Relaxed point defects in Hf3ZrO8 (P-1)

Each is one defect in a periodic cell, named by the atoms that it adds and removes. Nearby atoms may have rearranged, and its site needn't be the most stable one. Unless it was free, the lattice is the bulk crystal's, which may come from another functional.

Tc in place of one Zr atom (Hf24O64TcZr7, charge -1), relaxed in r2SCAN:
96
Lattice="1.7794 10.4583 -0.0022 -9.3587 5.2644 0.0025 -0.8717 -5.2199 10.3862" pbc="T T T"
Hf -5.574 4.169 0.221
Hf -4.718 9.387 0.238
Hf 0.44 9.381 0.215
Hf -0.417 4.145 0.254
O -2.099 0.792 0.891
O -1.218 6.016 0.907
O -6.339 6.053 0.905
O -5.425 11.288 0.872
O -8.695 7.761 1.241
O -4.461 2.497 1.253
O -4.021 5.137 1.325
O -9.135 5.162 1.326
O -3.595 7.731 1.256
O -8.23 10.418 1.303
O -3.121 10.355 1.322
O -7.791 12.996 1.251
O -6.752 3.429 1.704
O -1.652 3.396 1.693
O -0.74 8.619 1.689
O -5.901 8.689 1.721
Hf -0.883 1.545 2.382
Hf 0.016 6.729 2.369
Hf -5.163 6.822 2.387
Hf -4.239 11.998 2.369
Zr -8.471 3.742 2.817
Zr -3.353 3.727 2.815
Tc -7.646 8.918 2.819
Zr -2.448 8.946 2.812
O -2.622 1.804 3.471
O -1.706 7.032 3.476
O -6.863 7.132 3.506
O -5.928 12.313 3.483
O 0.63 5.298 3.84
O -0.252 0.102 3.862
O 0.104 2.676 3.94
O -4.94 2.754 3.942
O -4.493 5.396 3.861
O 1.075 7.926 3.924
O -4.031 7.977 3.937
O -3.572 10.611 3.858
O -2.168 4.439 4.323
O -7.261 4.499 4.298
O -6.371 9.699 4.323
O -1.255 9.665 4.317
Hf -7.122 11.527 4.93
Hf -3.788 1.103 4.975
Hf -2.896 6.335 4.97
Hf -8.036 6.374 4.965
Hf -1.319 -1.095 5.404
Hf -0.416 4.135 5.377
Hf -5.564 4.181 5.407
Hf -4.706 9.398 5.387
O -1.179 6.037 6.05
O -7.202 0.831 6.063
O -2.075 0.8 6.065
O -6.316 6.067 6.067
O -9.54 2.538 6.436
O -4.416 2.528 6.445
O -3.527 7.748 6.444
O -8.646 7.777 6.449
O -4.871 -0.098 6.529
O -9.108 5.144 6.519
O -3.987 5.124 6.52
O -8.219 10.364 6.519
O -2.513 -1.789 6.9
O -1.625 3.441 6.895
O -6.754 3.46 6.891
O -5.852 8.697 6.925
Zr -0.885 1.537 7.567
Zr -6.001 1.55 7.564
Zr -5.115 6.783 7.571
Zr 0.014 6.758 7.553
Hf -4.216 -1.498 8.013
Hf -8.462 3.747 8.006
Hf -3.334 3.731 8.012
Hf -7.563 8.977 8.016
O -7.721 1.868 8.68
O -2.602 1.851 8.686
O -6.836 7.102 8.68
O -1.711 7.074 8.671
O -0.661 -2.468 9.13
O -5.34 0.144 9.064
O -0.22 0.127 9.053
O -4.899 2.775 9.136
O 0.222 2.758 9.135
O -4.444 5.373 9.057
O 0.678 5.358 9.057
O -4.004 8.01 9.138
O -3.016 -0.768 9.495
O -7.258 4.483 9.475
O -2.129 4.46 9.487
O -6.368 9.715 9.501
Hf -8.905 1.147 10.176
Hf -3.781 1.101 10.177
Hf -2.887 6.339 10.169
Hf -8.022 6.355 10.184

Tc in place of one Zr atom (Hf24O64TcZr7, charge -3), loosely relaxed in r2SCAN:
96
Lattice="1.7794 10.4583 -0.0022 -9.3587 5.2644 0.0025 -0.8717 -5.2199 10.3862" pbc="T T T"
Hf -5.548 4.198 0.205
Hf -4.685 9.402 0.236
Hf 0.456 9.4 0.235
Hf -0.388 4.19 0.264
O -6.219 6.155 0.717
O -5.379 11.363 0.806
O -2.082 0.815 0.891
O -1.245 6.038 0.922
O -4.447 2.5 1.241
O -3.541 7.747 1.243
O -8.635 7.761 1.227
O -3.969 5.084 1.273
O -9.122 5.19 1.311
O -3.095 10.382 1.307
O -8.278 10.52 1.265
O -7.753 13.055 1.262
O -1.604 3.418 1.7
O -0.733 8.641 1.694
O -6.687 3.511 1.75
O -5.758 8.821 1.787
Hf -0.826 1.573 2.388
Hf 0.038 6.751 2.382
Hf -5.352 6.931 2.437
Hf -4.237 12.014 2.354
Zr -8.422 3.815 2.837
Zr -3.343 3.751 2.795
Zr -2.478 8.93 2.79
Tc -7.408 8.413 2.985
O -7.183 6.344 3.169
O -2.617 1.817 3.447
O -5.955 12.284 3.402
O -1.714 7.056 3.48
O -3.579 10.616 3.834
O -0.3 0.096 3.864
O -4.935 2.755 3.927
O -4.494 5.386 3.862
O 0.55 5.471 3.946
O 1.102 7.984 3.906
O 0.053 2.648 3.99
O -4.046 7.981 3.953
O -2.153 4.457 4.311
O -1.268 9.67 4.311
O -6.401 9.69 4.367
O -7.369 4.282 4.523
Hf -3.779 1.105 4.943
Hf -7.136 11.56 4.899
Hf -2.906 6.338 4.953
Hf -8.037 6.357 4.969
Hf -0.373 4.17 5.349
Hf -1.312 -1.08 5.379
Hf -5.556 4.174 5.395
Hf -4.717 9.416 5.388
O -7.172 0.887 6.014
O -6.261 6.129 5.973
O -2.084 0.814 6.058
O -1.211 6.045 6.09
O -4.408 2.537 6.422
O -9.542 2.563 6.422
O -3.528 7.758 6.444
O -4.866 -0.088 6.509
O -3.985 5.134 6.53
O -9.116 5.171 6.521
O -8.639 7.812 6.483
O -8.199 10.395 6.534
O -2.511 -1.777 6.89
O -1.623 3.46 6.884
O -6.683 3.531 6.99
O -5.831 8.738 6.957
Zr 0.019 6.772 7.544
Zr -5.994 1.568 7.551
Zr -0.885 1.562 7.553
Zr -5.112 6.795 7.565
Hf -4.2 -1.477 8.007
Hf -3.317 3.742 8.009
Hf -8.453 3.769 8.006
Hf -7.572 8.983 8.012
O -7.758 1.849 8.594
O -6.857 7.075 8.629
O -2.596 1.869 8.685
O -1.698 7.098 8.676
O -5.326 0.149 9.025
O -0.21 0.144 9.024
O -4.43 5.39 9.047
O 0.676 5.369 9.049
O -0.651 -2.449 9.135
O -4.895 2.783 9.128
O -3.996 8.023 9.129
O 0.223 2.768 9.155
O -2.992 -0.752 9.48
O -7.286 4.458 9.535
O -2.117 4.476 9.486
O -6.385 9.692 9.528
Hf -3.792 1.117 10.203
Hf -8.887 1.162 10.158
Hf -8.034 6.368 10.212
Hf -2.869 6.355 10.171

Tc in place of one Zr atom (Hf24O64TcZr7, charge -2, atomic moments summing to 1 μB), relaxed in r2SCAN:
96
Lattice="1.7794 10.4583 -0.0022 -9.3587 5.2644 0.0025 -0.8717 -5.2199 10.3862" pbc="T T T"
Hf -5.573 4.169 0.217
Hf -4.695 9.389 0.223
Hf 0.443 9.384 0.235
Hf -0.405 4.159 0.262
O -2.091 0.796 0.898
O -1.23 6.021 0.916
O -6.331 6.052 0.876
O -5.419 11.293 0.863
O -4.457 2.503 1.25
O -8.698 7.743 1.172
O -3.537 7.729 1.241
O -4.02 5.14 1.324
O -9.124 5.164 1.331
O -8.257 10.446 1.305
O -3.111 10.366 1.317
O -7.786 13.006 1.257
O -6.738 3.435 1.71
O -1.645 3.406 1.697
O -0.739 8.63 1.703
O -5.819 8.668 1.687
Hf -0.851 1.572 2.391
Hf 0.011 6.734 2.393
Hf -5.146 6.808 2.368
Hf -4.244 11.996 2.364
Zr -3.348 3.724 2.821
Zr -8.464 3.754 2.821
Tc -7.591 8.754 2.765
Zr -2.461 8.946 2.811
O -2.633 1.8 3.454
O -6.831 6.98 3.499
O -1.731 7.049 3.481
O -5.937 12.299 3.467
O -0.241 0.112 3.86
O -4.944 2.749 3.941
O -4.486 5.379 3.863
O -4.05 7.975 3.934
O 1.093 7.981 3.909
O -3.58 10.608 3.854
O 0.031 2.658 3.989
O 0.513 5.478 3.973
O -2.169 4.446 4.326
O -7.281 4.457 4.34
O -6.409 9.67 4.333
O -1.256 9.669 4.316
Hf -7.146 11.524 4.912
Hf -3.789 1.099 4.965
Hf -2.904 6.336 4.975
Hf -8.038 6.378 4.972
Hf -1.315 -1.087 5.397
Hf -5.567 4.177 5.407
Hf -0.398 4.159 5.361
Hf -4.736 9.4 5.377
O -7.204 0.828 6.056
O -2.075 0.807 6.059
O -1.227 6.037 6.103
O -6.319 6.059 6.081
O -9.546 2.543 6.42
O -4.411 2.527 6.439
O -3.539 7.751 6.446
O -4.872 -0.098 6.524
O -9.108 5.148 6.519
O -3.994 5.122 6.523
O -8.631 7.781 6.468
O -8.215 10.373 6.545
O -2.518 -1.784 6.89
O -1.618 3.444 6.897
O -6.746 3.455 6.9
O -5.858 8.696 6.933
Zr 0.012 6.761 7.548
Zr -6 1.545 7.552
Zr -0.879 1.547 7.559
Zr -5.121 6.785 7.577
Hf -4.216 -1.494 8.009
Hf -8.462 3.748 8.003
Hf -3.319 3.737 8.006
Hf -7.573 8.97 8.021
O -7.724 1.861 8.661
O -2.592 1.856 8.681
O -6.84 7.095 8.689
O -1.704 7.089 8.683
O -0.218 0.13 9.045
O -0.662 -2.461 9.104
O -5.338 0.145 9.058
O -4.892 2.776 9.122
O 0.216 2.756 9.146
O -4.429 5.381 9.052
O 0.672 5.355 9.063
O -4.001 8.015 9.138
O -3.011 -0.762 9.49
O -7.262 4.476 9.48
O -2.124 4.461 9.493
O -6.367 9.702 9.499
Hf -8.905 1.14 10.155
Hf -3.769 1.106 10.169
Hf -8.034 6.349 10.204
Hf -2.874 6.344 10.175

Tc in place of one Zr atom (Hf48O128TcZr15, charge +3), relaxed in r2SCAN:
192
Lattice="-8.469 10.4936 0.0014 -10.2303 0.0445 10.3886 10.2664 -0.026 10.3815" pbc="T T T"
O -3.989 5.131 1.326
O -8.247 10.375 1.315
O -1.618 3.376 1.694
O -5.842 8.651 1.698
Hf -0.916 1.499 2.33
Hf -5.125 6.768 2.369
Zr -3.346 3.713 2.816
Zr -7.569 8.969 2.799
O -2.559 1.826 3.506
O -6.825 7.065 3.48
O 0.342 2.896 3.812
O -0.225 0.193 3.866
O -4.919 2.74 3.935
O -4.465 5.369 3.865
O -9.151 8.015 3.934
O -4.035 7.972 3.936
O -7.273 4.459 4.329
O -2.117 4.459 4.298
O -11.5 9.71 4.316
O -6.353 9.729 4.28
Hf -3.787 1.102 4.973
Hf 1.339 1.053 5.011
Hf -2.911 6.336 4.973
Hf -8.015 6.358 4.975
Hf -5.563 4.165 5.411
Hf -0.457 4.199 5.44
Hf -9.805 9.412 5.41
Hf -4.661 9.385 5.407
O 3.062 0.801 6.025
O -2.074 0.805 6.07
O -6.298 6.061 6.063
O -1.166 6.053 6.052
O -4.417 2.529 6.441
O 0.671 2.525 6.364
O -8.647 7.778 6.448
O -3.518 7.76 6.438
O -3.968 5.136 6.529
O 1.162 5.126 6.507
O -13.339 10.384 6.522
O -8.195 10.384 6.509
O -3.098 10.363 6.513
O -9.107 5.148 6.556
O 3.474 3.407 6.825
O -6.74 3.472 6.927
O -1.622 3.458 6.91
O -10.976 8.698 6.909
O -5.857 8.691 6.889
O -0.726 8.682 6.909
Zr -6.005 1.544 7.56
Zr -0.888 1.537 7.568
Zr 4.248 1.513 7.569
Zr -10.23 6.794 7.581
Zr -5.095 6.787 7.552
Zr 0.013 6.779 7.593
Hf -8.453 3.729 8.013
Hf -3.329 3.723 8.005
Hf 1.805 3.717 8.006
Hf -12.689 8.985 8.006
Hf -7.566 8.987 8.001
Hf -2.439 8.961 8.01
O 2.516 1.824 8.642
O -2.602 1.844 8.672
O -7.721 1.858 8.68
O -11.939 7.107 8.702
O -6.817 7.093 8.676
O -1.711 7.073 8.671
O -0.221 0.123 9.047
O 4.905 0.101 9.049
O -5.338 0.137 9.063
O 5.344 2.733 9.113
O -4.886 2.771 9.129
O 0.237 2.76 9.107
O 0.683 5.347 9.052
O -9.54 5.379 9.136
O -4.477 5.355 9.082
O -14.251 8.022 9.135
O -9.111 8.025 9.131
O -4.004 7.993 9.127
O 1.125 7.977 9.121
O -10.018 2.767 9.159
O -7.261 4.447 9.547
O 3.01 4.435 9.465
O -12.362 4.471 9.527
O -2.145 4.459 9.496
O -16.598 9.74 9.5
O -11.499 9.729 9.496
O -6.371 9.7 9.487
O -1.247 9.681 9.493
Hf -7.956 6.382 10.133
Hf -8.884 1.117 10.174
Hf -3.782 1.111 10.159
Hf 1.348 1.089 10.161
Hf 6.459 1.068 10.163
Hf -2.871 6.348 10.181
Hf 2.246 6.315 10.169
Hf -13.112 6.368 10.184
Hf -5.512 4.212 10.541
Hf -10.684 4.144 10.6
Hf -0.431 4.149 10.59
Hf 4.703 4.131 10.597
Hf -14.898 9.424 10.59
Hf -9.798 9.416 10.585
Hf -4.668 9.395 10.594
Hf 0.46 9.366 10.585
O -7.189 0.843 11.293
O -2.092 0.811 11.272
O 3.045 0.785 11.263
O 8.172 0.759 11.263
O -11.329 6.035 11.284
O -6.309 6.025 11.296
O -1.175 6.037 11.268
O 3.953 6.011 11.263
O 0.67 2.481 11.625
O 5.822 2.473 11.628
O -4.58 2.552 11.641
O -8.682 7.672 11.642
O -3.549 7.739 11.636
O 1.591 7.717 11.627
O -13.764 7.769 11.64
O -9.505 2.528 11.687
O -3.988 5.146 11.715
O 1.134 5.117 11.702
O -13.345 10.416 11.716
O -8.243 10.363 11.698
O -3.108 10.369 11.7
O -9.027 4.955 11.924
O -1.628 3.415 12.08
O 3.52 3.398 12.083
O -5.856 8.647 12.082
O -0.709 8.643 12.086
O -10.957 8.685 12.102
O -6.948 3.483 12.194
Hf -5.982 1.505 12.772
Hf -0.884 1.532 12.753
Hf 4.243 1.515 12.751
Hf -10.257 6.839 12.795
Hf -5.105 6.788 12.773
Hf 0.023 6.765 12.756
Zr -3.317 3.742 13.204
Zr 1.799 3.711 13.198
Tc -8.423 3.762 13.247
Zr -12.689 8.999 13.202
Zr -7.557 8.975 13.197
Zr -2.431 8.961 13.19
O -2.626 1.822 13.841
O -7.787 1.933 13.801
O 2.537 1.8 13.856
O -6.828 7.041 13.88
O -1.689 7.046 13.859
O -11.935 7.099 13.881
O -0.233 0.137 14.239
O 4.904 0.117 14.24
O -5.365 0.159 14.237
O -9.516 5.389 14.247
O 0.2 2.737 14.323
O -4.977 2.761 14.311
O -4.476 5.371 14.258
O 0.672 5.373 14.254
O -9.16 8.003 14.341
O -4.023 7.977 14.32
O -7.352 4.382 14.557
O -2.143 4.446 14.719
O -11.504 9.724 14.712
O -6.372 9.693 14.698
Hf -3.764 1.108 15.363
Hf 1.352 1.098 15.352
Hf -8.025 6.437 15.406
Hf -2.862 6.352 15.357
Hf -5.459 4.155 15.829
Hf -0.41 4.162 15.801
Hf -9.783 9.447 15.802
Hf -4.65 9.404 15.785
O -2.059 0.836 16.441
O 3.066 0.798 16.442
O -6.31 6.003 16.408
O -1.163 6.052 16.454
O 0.735 2.523 16.838
O -4.385 2.55 16.822
O -8.625 7.804 16.831
O -3.51 7.754 16.831
O -3.967 5.122 16.913
O -8.201 10.389 16.908
O -1.59 3.458 17.307
O -5.844 8.677 17.273
Zr -0.855 1.537 17.958
Zr -5.1 6.783 17.953
Hf -3.288 3.73 18.413
Hf -7.534 8.993 18.399
O -2.582 1.85 19.065
O -6.814 7.097 19.051
O -0.184 0.123 19.445
O -4.391 5.378 19.448

Tc in place of one Zr atom (Hf48O128TcZr15, charge +1, atomic moments summing to 1.9 μB), relaxed in r2SCAN:
192
Lattice="-8.469 10.4936 0.0014 -10.2303 0.0445 10.3886 10.2664 -0.026 10.3815" pbc="T T T"
O -3.999 5.134 1.325
O -8.239 10.4 1.327
O -1.616 3.398 1.7
O -5.849 8.657 1.704
Hf -0.892 1.531 2.369
Hf -5.122 6.777 2.374
Zr -3.34 3.722 2.817
Zr -7.571 8.979 2.812
O -2.578 1.818 3.492
O -6.824 7.075 3.488
O -0.234 0.158 3.872
O -4.922 2.746 3.942
O 0.25 2.771 3.897
O -4.468 5.377 3.863
O -9.154 8.005 3.94
O -4.027 7.978 3.938
O -2.135 4.443 4.318
O -7.268 4.466 4.325
O -11.502 9.712 4.325
O -6.354 9.743 4.286
Hf -3.784 1.107 4.978
Hf 1.333 1.091 4.997
Hf -2.893 6.334 4.97
Hf -8.016 6.357 4.978
Hf -0.437 4.149 5.423
Hf -5.557 4.17 5.416
Hf -9.794 9.418 5.415
Hf -4.661 9.399 5.408
O 3.056 0.805 6.046
O -1.159 6.042 6.039
O -2.071 0.814 6.07
O -6.303 6.061 6.068
O 0.693 2.51 6.429
O -8.648 7.779 6.45
O -3.521 7.758 6.441
O -4.415 2.53 6.451
O -9.102 5.146 6.538
O -3.972 5.133 6.527
O 1.149 5.104 6.504
O -13.338 10.392 6.528
O -8.205 10.382 6.521
O -3.092 10.358 6.519
O 3.492 3.423 6.876
O -6.746 3.464 6.913
O -1.623 3.451 6.911
O -10.976 8.709 6.912
O -5.855 8.695 6.893
O -0.726 8.672 6.904
Zr -0.886 1.535 7.579
Zr 4.251 1.519 7.565
Zr -6.002 1.552 7.573
Zr -10.233 6.798 7.579
Zr -5.107 6.784 7.569
Zr 0.021 6.765 7.566
Hf -8.452 3.743 8.021
Hf -3.334 3.732 8.018
Hf 1.801 3.714 8.009
Hf -12.687 8.993 8.015
Hf -7.56 8.98 8.012
Hf -2.434 8.958 8.011
O -2.607 1.849 8.685
O 2.525 1.832 8.667
O -7.717 1.867 8.694
O -11.951 7.115 8.688
O -6.828 7.098 8.685
O -1.706 7.072 8.67
O -5.338 0.143 9.069
O -0.214 0.125 9.061
O 4.916 0.108 9.055
O 5.354 2.739 9.125
O -4.899 2.782 9.145
O 0.233 2.759 9.128
O -9.559 5.387 9.091
O -4.463 5.364 9.076
O 0.685 5.352 9.053
O -14.253 8.034 9.138
O -9.122 8.023 9.136
O -4 8.002 9.131
O 1.125 7.986 9.128
O -10.013 2.78 9.174
O 3.001 4.441 9.486
O -12.363 4.489 9.509
O -7.25 4.479 9.501
O -2.134 4.46 9.496
O -11.496 9.73 9.501
O -6.364 9.707 9.493
O -1.237 9.687 9.494
O -16.603 9.752 9.505
Hf -8.883 1.132 10.185
Hf -3.786 1.117 10.177
Hf 1.352 1.095 10.17
Hf 6.475 1.078 10.17
Hf -2.881 6.343 10.172
Hf 2.245 6.325 10.17
Hf -13.123 6.372 10.174
Hf -7.994 6.365 10.171
Hf 4.701 4.136 10.596
Hf -10.657 4.186 10.623
Hf -5.567 4.192 10.599
Hf -0.428 4.155 10.597
Hf -14.901 9.435 10.605
Hf -9.79 9.421 10.598
Hf -4.661 9.401 10.597
Hf 0.466 9.385 10.594
O -7.195 0.838 11.308
O -2.085 0.811 11.28
O 3.055 0.793 11.27
O 8.186 0.779 11.269
O -1.178 6.04 11.273
O 3.95 6.021 11.271
O -11.39 6.067 11.269
O -6.299 6.059 11.274
O 0.688 2.493 11.636
O 5.822 2.477 11.636
O -8.668 7.743 11.636
O -3.541 7.74 11.638
O 1.59 7.73 11.633
O -13.779 7.774 11.639
O -4.517 2.531 11.651
O -9.493 2.566 11.702
O -3.993 5.141 11.711
O 1.135 5.128 11.706
O -13.349 10.417 11.723
O -8.23 10.387 11.71
O -3.099 10.373 11.708
O -9.06 5.116 11.78
O -1.614 3.415 12.086
O 3.524 3.403 12.09
O -6.848 3.482 12.144
O -10.958 8.672 12.091
O -5.84 8.664 12.09
O -0.707 8.652 12.09
Hf -0.876 1.534 12.759
Hf 4.25 1.519 12.757
Hf -5.995 1.558 12.779
Hf -10.224 6.797 12.755
Hf -5.102 6.787 12.764
Hf 0.019 6.77 12.758
Tc -8.455 3.717 13.216
Zr -3.32 3.739 13.205
Zr 1.802 3.715 13.201
Zr -12.676 8.994 13.2
Zr -7.557 8.972 13.201
Zr -2.429 8.964 13.199
O -2.592 1.821 13.859
O 2.543 1.804 13.865
O -7.729 1.958 13.874
O -11.924 7.076 13.865
O -6.808 7.071 13.872
O -1.688 7.05 13.865
O -0.227 0.125 14.247
O 4.906 0.122 14.248
O -5.357 0.17 14.242
O -9.53 5.305 14.191
O 0.671 5.372 14.25
O 0.209 2.734 14.327
O -4.925 2.756 14.319
O -4.457 5.382 14.25
O -9.158 7.962 14.329
O -4.018 7.983 14.324
O -7.281 4.451 14.628
O -2.129 4.452 14.711
O -11.491 9.716 14.71
O -6.365 9.7 14.705
Hf -7.999 6.353 15.347
Hf -3.763 1.113 15.362
Hf 1.356 1.095 15.36
Hf -2.873 6.345 15.361
Hf -5.537 4.161 15.784
Hf -0.412 4.161 15.8
Hf -9.773 9.417 15.799
Hf -4.65 9.406 15.794
O -2.053 0.817 16.449
O -6.303 6.038 16.423
O 3.067 0.801 16.453
O -1.164 6.05 16.455
O -4.396 2.543 16.822
O 0.731 2.518 16.842
O -8.621 7.778 16.824
O -3.508 7.761 16.833
O -3.974 5.126 16.9
O -8.199 10.378 16.91
O -1.596 3.453 17.297
O -5.838 8.69 17.285
Zr -5.097 6.782 17.947
Zr -0.859 1.537 17.959
Hf -3.299 3.741 18.402
Hf -7.536 8.986 18.398
O -2.581 1.856 19.063
O -6.811 7.102 19.059
O -4.414 5.381 19.443
O -0.181 0.135 19.451

Tc in place of one Zr atom (Hf48O128TcZr15, atomic moments summing to 2.8 μB), relaxed in r2SCAN:
192
Lattice="-8.469 10.4936 0.0014 -10.2303 0.0445 10.3886 10.2664 -0.026 10.3815" pbc="T T T"
O -4.005 5.135 1.326
O -8.239 10.391 1.33
O -1.613 3.397 1.706
O -5.855 8.658 1.706
Hf -0.886 1.537 2.383
Hf -5.126 6.777 2.377
Zr -3.341 3.726 2.82
Zr -7.573 8.978 2.818
O -2.59 1.815 3.485
O -6.835 7.066 3.484
O -0.24 0.15 3.872
O -4.927 2.748 3.941
O 0.234 2.766 3.898
O -4.484 5.377 3.864
O -9.161 8.006 3.944
O -4.053 7.981 3.944
O -2.159 4.448 4.324
O -7.274 4.469 4.328
O -11.504 9.71 4.325
O -6.377 9.716 4.312
Hf -3.786 1.106 4.975
Hf 1.328 1.103 4.987
Hf -2.905 6.336 4.983
Hf -8.021 6.361 4.981
Hf -5.561 4.171 5.415
Hf -0.41 4.179 5.379
Hf -9.795 9.418 5.419
Hf -4.673 9.401 5.414
O -2.075 0.811 6.067
O 3.051 0.804 6.052
O -1.219 6.041 6.101
O -6.312 6.063 6.07
O -4.413 2.53 6.443
O 0.709 2.514 6.433
O -9.105 5.15 6.542
O -3.992 5.131 6.528
O 1.143 5.114 6.541
O -8.65 7.78 6.454
O -3.533 7.765 6.452
O -13.338 10.39 6.526
O -8.21 10.383 6.522
O -3.094 10.36 6.52
O -1.616 3.45 6.9
O 3.487 3.424 6.883
O -6.747 3.465 6.913
O -10.98 8.707 6.911
O -5.864 8.696 6.906
O -0.731 8.682 6.906
Zr -0.876 1.545 7.564
Zr 4.247 1.522 7.564
Zr -5.996 1.554 7.57
Zr -10.233 6.798 7.584
Zr -5.12 6.787 7.576
Zr 0.008 6.763 7.568
Hf -8.451 3.747 8.029
Hf -3.313 3.735 8.002
Hf 1.793 3.719 8.011
Hf -12.691 8.988 8.015
Hf -7.567 8.98 8.022
Hf -2.436 8.963 8.013
O 2.525 1.832 8.672
O -7.716 1.863 8.683
O -2.594 1.851 8.673
O -11.952 7.113 8.686
O -6.837 7.097 8.696
O -1.707 7.089 8.691
O -5.334 0.139 9.062
O -0.213 0.126 9.06
O 4.916 0.112 9.057
O 5.353 2.743 9.126
O -4.888 2.776 9.128
O 0.23 2.761 9.131
O -9.561 5.389 9.094
O -4.445 5.374 9.065
O 0.678 5.357 9.071
O -14.256 8.032 9.132
O -9.129 8.021 9.144
O -4.006 8.007 9.136
O 1.122 7.989 9.133
O -10.012 2.785 9.166
O 2.996 4.444 9.491
O -12.369 4.493 9.507
O -7.25 4.473 9.509
O -2.129 4.463 9.498
O -16.608 9.735 9.495
O -11.49 9.721 9.496
O -6.364 9.709 9.497
O -1.238 9.693 9.498
Hf -8.882 1.118 10.169
Hf -3.764 1.111 10.16
Hf 1.349 1.097 10.167
Hf 6.479 1.082 10.17
Hf -2.88 6.349 10.176
Hf 2.24 6.328 10.171
Hf -13.124 6.371 10.176
Hf -8.005 6.357 10.2
Hf 4.698 4.139 10.595
Hf -10.656 4.204 10.638
Hf -5.534 4.185 10.581
Hf -0.426 4.159 10.599
Hf -14.904 9.427 10.599
Hf -9.791 9.412 10.611
Hf -4.659 9.406 10.599
Hf 0.464 9.389 10.599
O -7.182 0.821 11.282
O -2.071 0.812 11.274
O 3.053 0.796 11.273
O 8.186 0.781 11.271
O -1.179 6.042 11.279
O 3.946 6.024 11.271
O -11.412 6.072 11.284
O -6.292 6.054 11.272
O -4.433 2.512 11.63
O 0.693 2.497 11.637
O 5.818 2.478 11.633
O -3.54 7.744 11.64
O 1.584 7.729 11.637
O -13.79 7.774 11.639
O -8.664 7.752 11.645
O -9.486 2.532 11.663
O -3.982 5.143 11.709
O 1.136 5.132 11.713
O -13.337 10.406 11.708
O -8.226 10.394 11.708
O -3.098 10.377 11.71
O -9.097 5.126 11.814
O -6.711 3.43 12.085
O -1.602 3.423 12.094
O 3.523 3.407 12.091
O -10.962 8.685 12.104
O -5.833 8.667 12.087
O -0.712 8.652 12.093
Hf -5.946 1.529 12.745
Hf -0.873 1.541 12.759
Hf 4.251 1.523 12.756
Hf -10.226 6.787 12.8
Hf -5.113 6.786 12.762
Hf 0.017 6.773 12.762
Tc -8.361 3.558 13.113
Zr -3.319 3.738 13.202
Zr 1.801 3.721 13.202
Zr -12.678 8.992 13.208
Zr -7.551 8.992 13.2
Zr -2.435 8.962 13.202
O -7.682 1.848 13.859
O -2.586 1.824 13.862
O 2.546 1.812 13.866
O -11.965 7.093 13.869
O -6.815 7.082 13.862
O -1.691 7.051 13.868
O 4.903 0.123 14.245
O -5.346 0.157 14.245
O -0.216 0.157 14.249
O -4.459 5.382 14.242
O 0.214 2.748 14.328
O -4.921 2.751 14.305
O 0.668 5.377 14.254
O -9.132 8.043 14.315
O -4.022 7.984 14.327
O -9.697 5.531 14.369
O -7.324 4.442 14.611
O -2.127 4.455 14.709
O -11.488 9.723 14.716
O -6.358 9.714 14.706
Hf -8.04 6.356 15.321
Hf -3.764 1.118 15.364
Hf 1.358 1.107 15.362
Hf -2.881 6.341 15.362
Hf -5.585 4.17 15.759
Hf -0.413 4.166 15.802
Hf -9.77 9.433 15.8
Hf -4.651 9.407 15.796
O -6.317 6.033 16.423
O -2.053 0.832 16.451
O 3.071 0.805 16.452
O -1.168 6.052 16.457
O -4.406 2.544 16.819
O 0.73 2.527 16.841
O -8.64 7.785 16.822
O -3.512 7.759 16.831
O -3.985 5.128 16.892
O -8.193 10.389 16.912
O -1.6 3.461 17.296
O -5.844 8.687 17.28
Zr -5.11 6.771 17.934
Zr -0.858 1.548 17.962
Hf -3.309 3.747 18.396
Hf -7.548 8.98 18.39
O -2.584 1.861 19.059
O -6.82 7.096 19.053
O -0.186 0.132 19.447
O -4.422 5.38 19.44
